Relaxed structures from a DFT study of an ordered alloy with B on 1 of 32 Si sites in Si (Fd-3m); neutral Si31B cell of symmetry I-43m, in tension along [111]

They can include metastable forms, forms that only their symmetry keeps from distorting, and reference structures, such as a clean host or a free molecule. Many lattices were held, and may come from another functional.

The crystal with its guest (Si31B), relaxed in r2SCAN with its tensile strain held at 1% and its other strains free:
{"group": "R3m", "cell": {"a": 15.211, "c": 9.427}, "sites": [["B", "3a", 0, 0, 0.0004], ["Si", "3a", 0, 0, 0.2213], ["Si", "9b", 0.001, 0.5005, 0.252], ["Si", "9b", 0.0739, 0.1479, 0.9256], ["Si", "9b", 0.0824, 0.1648, 0.6738], ["Si", "9b", 0.1628, 0.0814, 0.3293], ["Si", "9b", 0.1651, 0.0826, 0.5805], ["Si", "9b", 0.1667, 0.3333, 0.3338], ["Si", "18c", 0.001, 0.2464, 0.9997], ["Si", "18c", 0.0836, 0.415, 0.9158]]}

The crystal with its guest (Si31B), relaxed in r2SCAN with its tensile strain held at 2.5% and its other strains free:
{"group": "R3m", "cell": {"a": 15.169, "c": 9.567}, "sites": [["B", "3a", 0, 0, 0.001], ["Si", "3a", 0, 0, 0.2204], ["Si", "9b", 0.0012, 0.5006, 0.2512], ["Si", "9b", 0.074, 0.1481, 0.925], ["Si", "9b", 0.0823, 0.1646, 0.6745], ["Si", "9b", 0.1626, 0.0813, 0.3299], ["Si", "9b", 0.165, 0.0825, 0.5797], ["Si", "9b", 0.1667, 0.3334, 0.3346], ["Si", "18c", 0.0009, 0.2465, 0.0007], ["Si", "18c", 0.0836, 0.415, 0.915]]}

The crystal with its guest (Si31B), relaxed in r2SCAN with its tensile strain held at 5% and its other strains free:
{"group": "R3m", "cell": {"a": 15.108, "c": 9.8}, "sites": [["B", "3a", 0, 0, 0.0015], ["Si", "3a", 0, 0, 0.2194], ["Si", "9b", 0.0014, 0.5007, 0.25], ["Si", "9b", 0.0742, 0.1484, 0.9243], ["Si", "9b", 0.0822, 0.1644, 0.6755], ["Si", "9b", 0.1624, 0.0812, 0.3307], ["Si", "9b", 0.1649, 0.0825, 0.5785], ["Si", "9b", 0.1667, 0.3335, 0.3356], ["Si", "18c", 0.0007, 0.2467, 0.002], ["Si", "18c", 0.0837, 0.4151, 0.9138]]}

The crystal with its guest (Si31B), relaxed in r2SCAN with its tensile strain held at 7.5% and its other strains free:
{"group": "R3m", "cell": {"a": 15.06, "c": 10.034}, "sites": [["B", "3a", 0, 0, 0.0015], ["Si", "3a", 0, 0, 0.2192], ["Si", "9b", 0.0014, 0.5007, 0.2492], ["Si", "9b", 0.0744, 0.1487, 0.9243], ["Si", "9b", 0.0822, 0.1643, 0.676], ["Si", "9b", 0.1623, 0.0811, 0.3311], ["Si", "9b", 0.1648, 0.0824, 0.5781], ["Si", "9b", 0.1668, 0.3336, 0.3359], ["Si", "18c", 0.0006, 0.2469, 0.0029], ["Si", "18c", 0.0837, 0.4152, 0.9131]]}

The crystal with its guest (Si31B), relaxed in r2SCAN with its tensile strain held at 10% and its other strains free:
{"group": "R3m", "cell": {"a": 15.022, "c": 10.267}, "sites": [["B", "3a", 0, 0, 0.0007], ["Si", "3a", 0, 0, 0.2191], ["Si", "9b", 0.0015, 0.5007, 0.249], ["Si", "9b", 0.0745, 0.149, 0.9241], ["Si", "9b", 0.0821, 0.1643, 0.6757], ["Si", "9b", 0.1622, 0.0811, 0.331], ["Si", "9b", 0.1648, 0.0824, 0.5777], ["Si", "9b", 0.1668, 0.3336, 0.3361], ["Si", "18c", 0.0005, 0.247, 0.0037], ["Si", "18c", 0.0836, 0.4151, 0.9128]]}

The crystal with its guest (Si31B), relaxed in r2SCAN with its tensile strain held at 12.5% and its other strains free:
{"group": "R3m", "cell": {"a": 14.994, "c": 10.5}, "sites": [["B", "3a", 0, 0, 0.9991], ["Si", "3a", 0, 0, 0.2198], ["Si", "9b", 0.0015, 0.5008, 0.2488], ["Si", "9b", 0.0746, 0.1493, 0.9248], ["Si", "9b", 0.0821, 0.1643, 0.6755], ["Si", "9b", 0.1622, 0.0811, 0.3307], ["Si", "9b", 0.1648, 0.0824, 0.5778], ["Si", "9b", 0.1668, 0.3337, 0.3359], ["Si", "18c", 0.0004, 0.2472, 0.0041], ["Si", "18c", 0.0835, 0.4151, 0.9127]]}

The crystal with its guest (Si31B), relaxed in r2SCAN with its tensile strain held at 15% and its other strains free:
{"group": "R3m", "cell": {"a": 14.976, "c": 10.734}, "sites": [["B", "3a", 0, 0, 0.9968], ["Si", "3a", 0, 0, 0.2216], ["Si", "9b", 0.0016, 0.5008, 0.249], ["Si", "9b", 0.0748, 0.1496, 0.9262], ["Si", "9b", 0.0822, 0.1644, 0.6749], ["Si", "9b", 0.1624, 0.0812, 0.3302], ["Si", "9b", 0.1647, 0.0824, 0.5784], ["Si", "9b", 0.1668, 0.3337, 0.3351], ["Si", "18c", 0.0002, 0.2473, 0.0041], ["Si", "18c", 0.0835, 0.415, 0.9126]]}

The crystal with its guest (Si31B), relaxed in r2SCAN with its tensile strain held at 17.5% and its other strains free:
{"group": "R3m", "cell": {"a": 14.966, "c": 10.967}, "sites": [["B", "3a", 0, 0, 0.9924], ["Si", "3a", 0, 0, 0.2243], ["Si", "9b", 0.0015, 0.5007, 0.2497], ["Si", "9b", 0.0751, 0.1501, 0.9274], ["Si", "9b", 0.0823, 0.1645, 0.6735], ["Si", "9b", 0.1626, 0.0813, 0.3294], ["Si", "9b", 0.1649, 0.0824, 0.579], ["Si", "9b", 0.1668, 0.3337, 0.3343], ["Si", "18c", 0.0001, 0.2475, 0.0042], ["Si", "18c", 0.0833, 0.4148, 0.9131]]}

The crystal with its guest (Si31B), relaxed in r2SCAN with its tensile strain held at 20% and its other strains free:
{"group": "R3m", "cell": {"a": 14.978, "c": 11.2}, "sites": [["B", "3a", 0, 0, 0.9257], ["Si", "3a", 0, 0, 0.2848], ["Si", "9b", 0.0008, 0.5004, 0.0053], ["Si", "9b", 0.0774, 0.1547, 0.9111], ["Si", "9b", 0.0837, 0.1674, 0.6654], ["Si", "9b", 0.1667, 0.3334, 0.5787], ["Si", "9b", 0.1688, 0.0844, 0.583], ["Si", "9b", 0.1695, 0.0847, 0.3481], ["Si", "18c", 0.0846, 0.4157, 0.9186], ["Si", "18c", 0.0879, 0.4205, 0.6672]]}

The crystal with its guest (Si31B), relaxed in r2SCAN with its tensile strain held at 18.75% and its other strains free:
{"group": "R3m", "cell": {"a": 14.967, "c": 11.084}, "sites": [["B", "3a", 0, 0, 0.9883], ["Si", "3a", 0, 0, 0.2271], ["Si", "9b", 0.0014, 0.5007, 0.25], ["Si", "9b", 0.0753, 0.1506, 0.9284], ["Si", "9b", 0.0824, 0.1648, 0.6724], ["Si", "9b", 0.1628, 0.0814, 0.3292], ["Si", "9b", 0.1649, 0.0825, 0.5795], ["Si", "9b", 0.1669, 0.3337, 0.3335], ["Si", "18c", 0.0833, 0.4148, 0.9136], ["Si", "18c", 0.0858, 0.4191, 0.6708]]}

The crystal with its guest (Si31B), relaxed in r2SCAN with its tensile strain held at 17.5% and its other strains free:
{"group": "R3m", "cell": {"a": 14.995, "c": 10.967}, "sites": [["B", "3a", 0, 0, 0.9369], ["Si", "3a", 0, 0, 0.2678], ["Si", "9b", 0.0005, 0.5002, 0.2466], ["Si", "9b", 0.001, 0.5005, 0.0053], ["Si", "9b", 0.0773, 0.1545, 0.9123], ["Si", "9b", 0.0835, 0.167, 0.6697], ["Si", "9b", 0.1672, 0.0836, 0.3442], ["Si", "9b", 0.1679, 0.084, 0.5835], ["Si", "18c", 0.0845, 0.4157, 0.9169], ["Si", "18c", 0.0873, 0.4204, 0.6682]]}

The crystal with its guest (Si31B), relaxed in r2SCAN with its tensile strain held at 16.25% and its other strains free:
{"group": "R3m", "cell": {"a": 14.971, "c": 10.85}, "sites": [["B", "3a", 0, 0, 0.9943], ["Si", "3a", 0, 0, 0.2224], ["Si", "9b", 0.0014, 0.5007, 0.2494], ["Si", "9b", 0.075, 0.1499, 0.9265], ["Si", "9b", 0.0822, 0.1645, 0.6739], ["Si", "9b", 0.1624, 0.0812, 0.3297], ["Si", "9b", 0.1648, 0.0824, 0.5785], ["Si", "9b", 0.1669, 0.3337, 0.3349], ["Si", "18c", 0.0002, 0.2474, 0.0044], ["Si", "18c", 0.0834, 0.4149, 0.913]]}

The crystal with its guest (Si31B), relaxed in r2SCAN with its tensile strain held at 16.88% and its other strains free:
{"group": "R3m", "cell": {"a": 14.966, "c": 10.909}, "sites": [["B", "3a", 0, 0, 0.9937], ["Si", "3a", 0, 0, 0.2241], ["Si", "9b", 0.0016, 0.5008, 0.2492], ["Si", "9b", 0.075, 0.15, 0.9273], ["Si", "9b", 0.0822, 0.1645, 0.6742], ["Si", "9b", 0.1626, 0.0813, 0.3299], ["Si", "9b", 0.1648, 0.0824, 0.5788], ["Si", "9b", 0.1668, 0.3337, 0.3345], ["Si", "18c", 0, 0.2474, 0.004], ["Si", "18c", 0.0834, 0.4149, 0.9127]]}

The crystal with its guest (Si31B), relaxed in r2SCAN with its tensile strain held at 17.19% and its other strains free:
{"group": "R3m", "cell": {"a": 14.966, "c": 10.938}, "sites": [["B", "3a", 0, 0, 0.9924], ["Si", "3a", 0, 0, 0.2254], ["Si", "9b", 0.0018, 0.5009, 0.2492], ["Si", "9b", 0.0751, 0.1502, 0.9277], ["Si", "9b", 0.0822, 0.1644, 0.6743], ["Si", "9b", 0.1627, 0.0814, 0.3301], ["Si", "9b", 0.1649, 0.0824, 0.5789], ["Si", "9b", 0.1668, 0.3336, 0.3343], ["Si", "18c", 0.0834, 0.4149, 0.9127], ["Si", "18c", 0.0859, 0.4191, 0.6705]]}

The crystal with its guest (Si31B), relaxed in r2SCAN with its tensile strain held at 17.19% and its other strains free:
{"group": "R3m", "cell": {"a": 14.994, "c": 10.938}, "sites": [["B", "3a", 0, 0, 0.9393], ["Si", "3a", 0, 0, 0.266], ["Si", "9b", 0.0006, 0.5003, 0.2465], ["Si", "9b", 0.001, 0.5005, 0.0054], ["Si", "9b", 0.0773, 0.1545, 0.9128], ["Si", "9b", 0.0834, 0.1669, 0.6698], ["Si", "9b", 0.1671, 0.0836, 0.3436], ["Si", "9b", 0.1678, 0.0839, 0.5831], ["Si", "18c", 0.0844, 0.4156, 0.9167], ["Si", "18c", 0.0873, 0.4203, 0.6685]]}

The crystal with its guest (Si31B), relaxed in PBEsol with its tensile strain held at 1% and its other strains free:
{"group": "R3m", "cell": {"a": 15.191, "c": 9.416}, "sites": [["B", "3a", 0, 0, 0.0005], ["Si", "3a", 0, 0, 0.2199], ["Si", "9b", 0.0011, 0.5006, 0.2522], ["Si", "9b", 0.0735, 0.147, 0.926], ["Si", "9b", 0.0824, 0.1648, 0.6746], ["Si", "9b", 0.1623, 0.0811, 0.3292], ["Si", "9b", 0.165, 0.0825, 0.5804], ["Si", "9b", 0.1667, 0.3334, 0.3339], ["Si", "18c", 0.0012, 0.2462, 0.9995], ["Si", "18c", 0.0837, 0.4149, 0.9157]]}

The crystal with its guest (Si31B), relaxed in PBEsol with its tensile strain held at 2.5% and its other strains free:
{"group": "R3m", "cell": {"a": 15.144, "c": 9.556}, "sites": [["B", "3a", 0, 0, 0.0012], ["Si", "3a", 0, 0, 0.2189], ["Si", "9b", 0.0013, 0.5006, 0.2512], ["Si", "9b", 0.0736, 0.1472, 0.9254], ["Si", "9b", 0.0823, 0.1646, 0.6754], ["Si", "9b", 0.1621, 0.081, 0.3299], ["Si", "9b", 0.1648, 0.0824, 0.5794], ["Si", "9b", 0.1667, 0.3334, 0.3347], ["Si", "18c", 0.0011, 0.2463, 0.0006], ["Si", "18c", 0.0837, 0.415, 0.9148]]}

The crystal with its guest (Si31B), relaxed in PBEsol with its tensile strain held at 5% and its other strains free:
{"group": "R3m", "cell": {"a": 15.074, "c": 9.789}, "sites": [["B", "3a", 0, 0, 0.0023], ["Si", "3a", 0, 0, 0.2177], ["Si", "9b", 0.0014, 0.5007, 0.2498], ["Si", "9b", 0.0737, 0.1475, 0.9246], ["Si", "9b", 0.0822, 0.1644, 0.6763], ["Si", "9b", 0.1618, 0.0809, 0.3307], ["Si", "9b", 0.1647, 0.0823, 0.5783], ["Si", "9b", 0.1667, 0.3335, 0.3355], ["Si", "18c", 0.001, 0.2466, 0.0021], ["Si", "18c", 0.0837, 0.415, 0.9136]]}

The crystal with its guest (Si31B), relaxed in PBEsol with its tensile strain held at 7.5% and its other strains free:
{"group": "R3m", "cell": {"a": 15.018, "c": 10.022}, "sites": [["B", "3a", 0, 0, 0.0023], ["Si", "3a", 0, 0, 0.2171], ["Si", "9b", 0.0016, 0.5008, 0.2489], ["Si", "9b", 0.0739, 0.1477, 0.9242], ["Si", "9b", 0.0821, 0.1642, 0.6769], ["Si", "9b", 0.1616, 0.0808, 0.3312], ["Si", "9b", 0.1645, 0.0823, 0.5775], ["Si", "9b", 0.1668, 0.3336, 0.3361], ["Si", "18c", 0.0008, 0.2467, 0.0032], ["Si", "18c", 0.0837, 0.4151, 0.9128]]}

The crystal with its guest (Si31B), relaxed in PBEsol with its tensile strain held at 10% and its other strains free:
{"group": "R3m", "cell": {"a": 14.976, "c": 10.255}, "sites": [["B", "3a", 0, 0, 0.0015], ["Si", "3a", 0, 0, 0.2167], ["Si", "9b", 0.0019, 0.5009, 0.2487], ["Si", "9b", 0.0741, 0.1481, 0.9246], ["Si", "9b", 0.082, 0.164, 0.6773], ["Si", "9b", 0.1614, 0.0807, 0.3312], ["Si", "9b", 0.1645, 0.0822, 0.5771], ["Si", "9b", 0.1668, 0.3337, 0.3365], ["Si", "18c", 0.0006, 0.247, 0.0037], ["Si", "18c", 0.0837, 0.4152, 0.9122]]}

The crystal with its guest (Si31B), relaxed in PBEsol with its tensile strain held at 12.5% and its other strains free:
{"group": "R3m", "cell": {"a": 14.94, "c": 10.488}, "sites": [["B", "3a", 0, 0, 0.0007], ["Si", "3a", 0, 0, 0.217], ["Si", "9b", 0.0019, 0.5009, 0.2483], ["Si", "9b", 0.0742, 0.1484, 0.925], ["Si", "9b", 0.082, 0.164, 0.677], ["Si", "9b", 0.1614, 0.0807, 0.331], ["Si", "9b", 0.1644, 0.0822, 0.5771], ["Si", "9b", 0.1669, 0.3337, 0.3363], ["Si", "18c", 0.0005, 0.2471, 0.0044], ["Si", "18c", 0.0836, 0.4151, 0.912]]}

The crystal with its guest (Si31B), relaxed in PBEsol with its tensile strain held at 15% and its other strains free:
{"group": "R3m", "cell": {"a": 14.917, "c": 10.721}, "sites": [["B", "3a", 0, 0, 0.9992], ["Si", "3a", 0, 0, 0.2175], ["Si", "9b", 0.0019, 0.501, 0.2485], ["Si", "9b", 0.0744, 0.1487, 0.926], ["Si", "9b", 0.082, 0.164, 0.6764], ["Si", "9b", 0.1614, 0.0807, 0.3301], ["Si", "9b", 0.1644, 0.0822, 0.5773], ["Si", "9b", 0.1669, 0.3338, 0.3358], ["Si", "18c", 0.0003, 0.2473, 0.0048], ["Si", "18c", 0.0835, 0.415, 0.9121]]}

The crystal with its guest (Si31B), relaxed in PBEsol with its tensile strain held at 17.5% and its other strains free:
{"group": "R3m", "cell": {"a": 14.9, "c": 10.954}, "sites": [["B", "3a", 0, 0, 0.9971], ["Si", "3a", 0, 0, 0.2184], ["Si", "9b", 0.0019, 0.501, 0.249], ["Si", "9b", 0.0746, 0.1491, 0.9278], ["Si", "9b", 0.0821, 0.1641, 0.6755], ["Si", "9b", 0.1614, 0.0807, 0.3289], ["Si", "9b", 0.1643, 0.0822, 0.5778], ["Si", "9b", 0.1669, 0.3339, 0.3349], ["Si", "18c", 0.0002, 0.2475, 0.0049], ["Si", "18c", 0.0834, 0.4148, 0.9122]]}

The crystal with its guest (Si31B), relaxed in PBEsol with its tensile strain held at 22.5% and its other strains free:
{"group": "R3m", "cell": {"a": 14.849, "c": 11.42}, "sites": [["B", "3a", 0, 0, 0.9904], ["Si", "3a", 0, 0, 0.2232], ["Si", "9b", 0.0017, 0.5009, 0.2503], ["Si", "9b", 0.0752, 0.1503, 0.9338], ["Si", "9b", 0.0822, 0.1645, 0.6722], ["Si", "9b", 0.1618, 0.0809, 0.3259], ["Si", "9b", 0.1644, 0.0822, 0.579], ["Si", "9b", 0.167, 0.3339, 0.3319], ["Si", "18c", 0.0828, 0.4142, 0.9124], ["Si", "18c", 0.0852, 0.4182, 0.6721]]}

The crystal with its guest (Si31B), relaxed in PBEsol with its tensile strain held at 20% and its other strains free:
{"group": "R3m", "cell": {"a": 14.871, "c": 11.187}, "sites": [["B", "3a", 0, 0, 0.9925], ["Si", "3a", 0, 0, 0.2214], ["Si", "9b", 0.0019, 0.501, 0.2495], ["Si", "9b", 0.0749, 0.1499, 0.9299], ["Si", "9b", 0.0822, 0.1644, 0.6743], ["Si", "9b", 0.1616, 0.0808, 0.3277], ["Si", "9b", 0.1644, 0.0822, 0.5787], ["Si", "9b", 0.1669, 0.3338, 0.3338], ["Si", "18c", 0.0831, 0.4146, 0.9122], ["Si", "18c", 0.0856, 0.4188, 0.6718]]}

The crystal with its guest (Si31B), relaxed in PBEsol with its tensile strain held at 18.7% and its other strains free:
{"group": "R3m", "cell": {"a": 14.885, "c": 11.066}, "sites": [["B", "3a", 0, 0, 0.9943], ["Si", "3a", 0, 0, 0.2199], ["Si", "9b", 0.002, 0.501, 0.2493], ["Si", "9b", 0.0748, 0.1496, 0.9284], ["Si", "9b", 0.0821, 0.1643, 0.6753], ["Si", "9b", 0.1615, 0.0807, 0.3283], ["Si", "9b", 0.1644, 0.0822, 0.5786], ["Si", "9b", 0.1669, 0.3337, 0.3345], ["Si", "18c", 0, 0.2476, 0.0049], ["Si", "18c", 0.0832, 0.4147, 0.9122]]}

The crystal with its guest (Si31B), relaxed in RPBE with its tensile strain held at 1% and its other strains free:
{"group": "R3m", "cell": {"a": 15.37, "c": 9.524}, "sites": [["B", "3a", 0, 0, 0.0004], ["Si", "3a", 0, 0, 0.2211], ["Si", "9b", 0.001, 0.5005, 0.2521], ["Si", "9b", 0.0739, 0.1477, 0.9257], ["Si", "9b", 0.0824, 0.1647, 0.6738], ["Si", "9b", 0.1628, 0.0814, 0.3292], ["Si", "9b", 0.1651, 0.0825, 0.5806], ["Si", "9b", 0.1667, 0.3333, 0.3338], ["Si", "18c", 0.0009, 0.2463, 0.9997], ["Si", "18c", 0.0836, 0.415, 0.9158]]}

The crystal with its guest (Si31B), relaxed in RPBE with its tensile strain held at 2.5% and its other strains free:
{"group": "R3m", "cell": {"a": 15.33, "c": 9.666}, "sites": [["B", "3a", 0, 0, 0.001], ["Si", "3a", 0, 0, 0.2202], ["Si", "9b", 0.0012, 0.5006, 0.2512], ["Si", "9b", 0.074, 0.1479, 0.9251], ["Si", "9b", 0.0823, 0.1645, 0.6745], ["Si", "9b", 0.1626, 0.0813, 0.3298], ["Si", "9b", 0.165, 0.0825, 0.5797], ["Si", "9b", 0.1667, 0.3334, 0.3345], ["Si", "18c", 0.0009, 0.2465, 0.0007], ["Si", "18c", 0.0836, 0.4151, 0.915]]}

The crystal with its guest (Si31B), relaxed in RPBE with its tensile strain held at 5% and its other strains free:
{"group": "R3m", "cell": {"a": 15.27, "c": 9.901}, "sites": [["B", "3a", 0, 0, 0.0016], ["Si", "3a", 0, 0, 0.2193], ["Si", "9b", 0.0014, 0.5007, 0.2501], ["Si", "9b", 0.0741, 0.1482, 0.9245], ["Si", "9b", 0.0822, 0.1643, 0.6755], ["Si", "9b", 0.1624, 0.0812, 0.3305], ["Si", "9b", 0.1649, 0.0824, 0.5786], ["Si", "9b", 0.1667, 0.3335, 0.3354], ["Si", "18c", 0.0007, 0.2467, 0.002], ["Si", "18c", 0.0837, 0.4151, 0.9139]]}

The crystal with its guest (Si31B), relaxed in RPBE with its tensile strain held at 7.5% and its other strains free:
{"group": "R3m", "cell": {"a": 15.223, "c": 10.137}, "sites": [["B", "3a", 0, 0, 0.0016], ["Si", "3a", 0, 0, 0.219], ["Si", "9b", 0.0015, 0.5007, 0.2494], ["Si", "9b", 0.0742, 0.1484, 0.9244], ["Si", "9b", 0.0821, 0.1642, 0.6759], ["Si", "9b", 0.1623, 0.0811, 0.3309], ["Si", "9b", 0.1648, 0.0824, 0.5781], ["Si", "9b", 0.1668, 0.3336, 0.3358], ["Si", "18c", 0.0006, 0.2468, 0.0029], ["Si", "18c", 0.0836, 0.4151, 0.9132]]}

The crystal with its guest (Si31B), relaxed in RPBE with its tensile strain held at 10% and its other strains free:
{"group": "R3m", "cell": {"a": 15.188, "c": 10.373}, "sites": [["B", "3a", 0, 0, 0.0006], ["Si", "3a", 0, 0, 0.2188], ["Si", "9b", 0.0015, 0.5007, 0.2492], ["Si", "9b", 0.0744, 0.1487, 0.9245], ["Si", "9b", 0.0821, 0.1642, 0.6757], ["Si", "9b", 0.1621, 0.0811, 0.3308], ["Si", "9b", 0.1648, 0.0824, 0.5779], ["Si", "9b", 0.1668, 0.3336, 0.336], ["Si", "18c", 0.0005, 0.247, 0.0035], ["Si", "18c", 0.0836, 0.4152, 0.9128]]}

The crystal with its guest (Si31B), relaxed in RPBE with its tensile strain held at 12.5% and its other strains free:
{"group": "R3m", "cell": {"a": 15.163, "c": 10.609}, "sites": [["B", "3a", 0, 0, 0.9992], ["Si", "3a", 0, 0, 0.2195], ["Si", "9b", 0.0016, 0.5008, 0.2491], ["Si", "9b", 0.0745, 0.149, 0.9252], ["Si", "9b", 0.0821, 0.1641, 0.6754], ["Si", "9b", 0.1622, 0.0811, 0.3305], ["Si", "9b", 0.1647, 0.0824, 0.578], ["Si", "9b", 0.1668, 0.3336, 0.3357], ["Si", "18c", 0.0004, 0.2471, 0.0039], ["Si", "18c", 0.0836, 0.4151, 0.9127]]}

The crystal with its guest (Si31B), relaxed in RPBE with its tensile strain held at 15% and its other strains free:
{"group": "R3m", "cell": {"a": 15.147, "c": 10.844}, "sites": [["B", "3a", 0, 0, 0.9969], ["Si", "3a", 0, 0, 0.2213], ["Si", "9b", 0.0017, 0.5008, 0.2493], ["Si", "9b", 0.0747, 0.1493, 0.9266], ["Si", "9b", 0.0821, 0.1642, 0.6748], ["Si", "9b", 0.1623, 0.0812, 0.3297], ["Si", "9b", 0.1647, 0.0823, 0.5784], ["Si", "9b", 0.1669, 0.3337, 0.3349], ["Si", "18c", 0.0002, 0.2473, 0.004], ["Si", "18c", 0.0834, 0.415, 0.9128]]}

The crystal with its guest (Si31B), relaxed in RPBE with its tensile strain held at 17.5% and its other strains free:
{"group": "R3m", "cell": {"a": 15.14, "c": 11.08}, "sites": [["B", "3a", 0, 0, 0.9925], ["Si", "3a", 0, 0, 0.2232], ["Si", "9b", 0.0015, 0.5008, 0.2502], ["Si", "9b", 0.0749, 0.1498, 0.9279], ["Si", "9b", 0.0822, 0.1644, 0.6731], ["Si", "9b", 0.1623, 0.0812, 0.329], ["Si", "9b", 0.1649, 0.0825, 0.5793], ["Si", "9b", 0.1668, 0.3336, 0.3342], ["Si", "18c", 0.0001, 0.2475, 0.004], ["Si", "18c", 0.0834, 0.4149, 0.9132]]}

The crystal with its guest (Si31B), relaxed in RPBE with its tensile strain held at 20% and its other strains free:
{"group": "R3m", "cell": {"a": 15.161, "c": 11.316}, "sites": [["B", "3a", 0, 0, 0.9235], ["Si", "3a", 0, 0, 0.2947], ["Si", "9b", 0.0001, 0.5001, 0.2451], ["Si", "9b", 0.0009, 0.5005, 0.0055], ["Si", "9b", 0.0771, 0.1542, 0.9091], ["Si", "9b", 0.0837, 0.1675, 0.6654], ["Si", "9b", 0.1689, 0.0845, 0.5837], ["Si", "9b", 0.171, 0.0855, 0.3492], ["Si", "18c", 0.0845, 0.4159, 0.9192], ["Si", "18c", 0.0883, 0.4209, 0.6655]]}

The crystal with its guest (Si31B), relaxed in RPBE with its tensile strain held at 18.75% and its other strains free, with forces of up to 0.12 eV/Å left:
{"group": "R3m", "cell": {"a": 15.136, "c": 11.198}, "sites": [["B", "3a", 0, 0, 0.9888], ["Si", "3a", 0, 0, 0.2264], ["Si", "9b", 0.0015, 0.5007, 0.2505], ["Si", "9b", 0.0751, 0.1502, 0.9289], ["Si", "9b", 0.0823, 0.1646, 0.6721], ["Si", "9b", 0.1627, 0.0813, 0.3289], ["Si", "9b", 0.165, 0.0825, 0.5799], ["Si", "9b", 0.1668, 0.3336, 0.3335], ["Si", "18c", 0.0833, 0.4148, 0.9134], ["Si", "18c", 0.0858, 0.4191, 0.6705]]}

The crystal with its guest (Si31B), relaxed in RPBE with its tensile strain held at 17.5% and its other strains free:
{"group": "R3m", "cell": {"a": 15.174, "c": 11.08}, "sites": [["B", "3a", 0, 0, 0.9353], ["Si", "3a", 0, 0, 0.2731], ["Si", "9b", 0.0006, 0.5003, 0.2469], ["Si", "9b", 0.0011, 0.5005, 0.0052], ["Si", "9b", 0.077, 0.154, 0.9119], ["Si", "9b", 0.0834, 0.1669, 0.6694], ["Si", "9b", 0.168, 0.084, 0.5842], ["Si", "9b", 0.168, 0.084, 0.3444], ["Si", "18c", 0.0844, 0.4158, 0.9169], ["Si", "18c", 0.0874, 0.4205, 0.6674]]}

The crystal with its guest (Si31B), relaxed in RPBE with its tensile strain held at 16.25% and its other strains free:
{"group": "R3m", "cell": {"a": 15.142, "c": 10.962}, "sites": [["B", "3a", 0, 0, 0.9946], ["Si", "3a", 0, 0, 0.2221], ["Si", "9b", 0.0016, 0.5008, 0.2498], ["Si", "9b", 0.0748, 0.1496, 0.9271], ["Si", "9b", 0.0821, 0.1643, 0.6739], ["Si", "9b", 0.1623, 0.0811, 0.3294], ["Si", "9b", 0.1648, 0.0824, 0.5788], ["Si", "9b", 0.1668, 0.3336, 0.3347], ["Si", "18c", 0.0002, 0.2474, 0.004], ["Si", "18c", 0.0834, 0.4149, 0.913]]}

The crystal with its guest (Si31B), relaxed in RPBE with its tensile strain held at 16.88% and its other strains free:
{"group": "R3m", "cell": {"a": 15.138, "c": 11.022}, "sites": [["B", "3a", 0, 0, 0.9939], ["Si", "3a", 0, 0, 0.2237], ["Si", "9b", 0.0017, 0.5008, 0.2495], ["Si", "9b", 0.0748, 0.1497, 0.9277], ["Si", "9b", 0.0822, 0.1643, 0.6739], ["Si", "9b", 0.1626, 0.0813, 0.329], ["Si", "9b", 0.1646, 0.0823, 0.5787], ["Si", "9b", 0.1669, 0.3338, 0.3342], ["Si", "18c", 0, 0.2473, 0.0041], ["Si", "18c", 0.0833, 0.4148, 0.9131]]}

The crystal with its guest (Si31B), relaxed in RPBE with its tensile strain held at 17.19% and its other strains free:
{"group": "R3m", "cell": {"a": 15.137, "c": 11.051}, "sites": [["B", "3a", 0, 0, 0.9927], ["Si", "3a", 0, 0, 0.2247], ["Si", "9b", 0.0017, 0.5008, 0.2495], ["Si", "9b", 0.0749, 0.1498, 0.9279], ["Si", "9b", 0.0822, 0.1644, 0.6737], ["Si", "9b", 0.1627, 0.0814, 0.329], ["Si", "9b", 0.1647, 0.0823, 0.5786], ["Si", "9b", 0.167, 0.3339, 0.334], ["Si", "18c", 0.0832, 0.4148, 0.9133], ["Si", "18c", 0.086, 0.4193, 0.6708]]}

The crystal with its guest (Si31B), relaxed in RPBE with its tensile strain held at 17.19% and its other strains free:
{"group": "R3m", "cell": {"a": 15.172, "c": 11.051}, "sites": [["B", "3a", 0, 0, 0.9349], ["Si", "3a", 0, 0, 0.2728], ["Si", "9b", 0.0005, 0.5003, 0.2466], ["Si", "9b", 0.0012, 0.5006, 0.0055], ["Si", "9b", 0.0772, 0.1543, 0.9118], ["Si", "9b", 0.0835, 0.167, 0.6693], ["Si", "9b", 0.1681, 0.084, 0.3445], ["Si", "9b", 0.1681, 0.084, 0.5842], ["Si", "18c", 0.0844, 0.4157, 0.9168], ["Si", "18c", 0.0874, 0.4204, 0.6676]]}
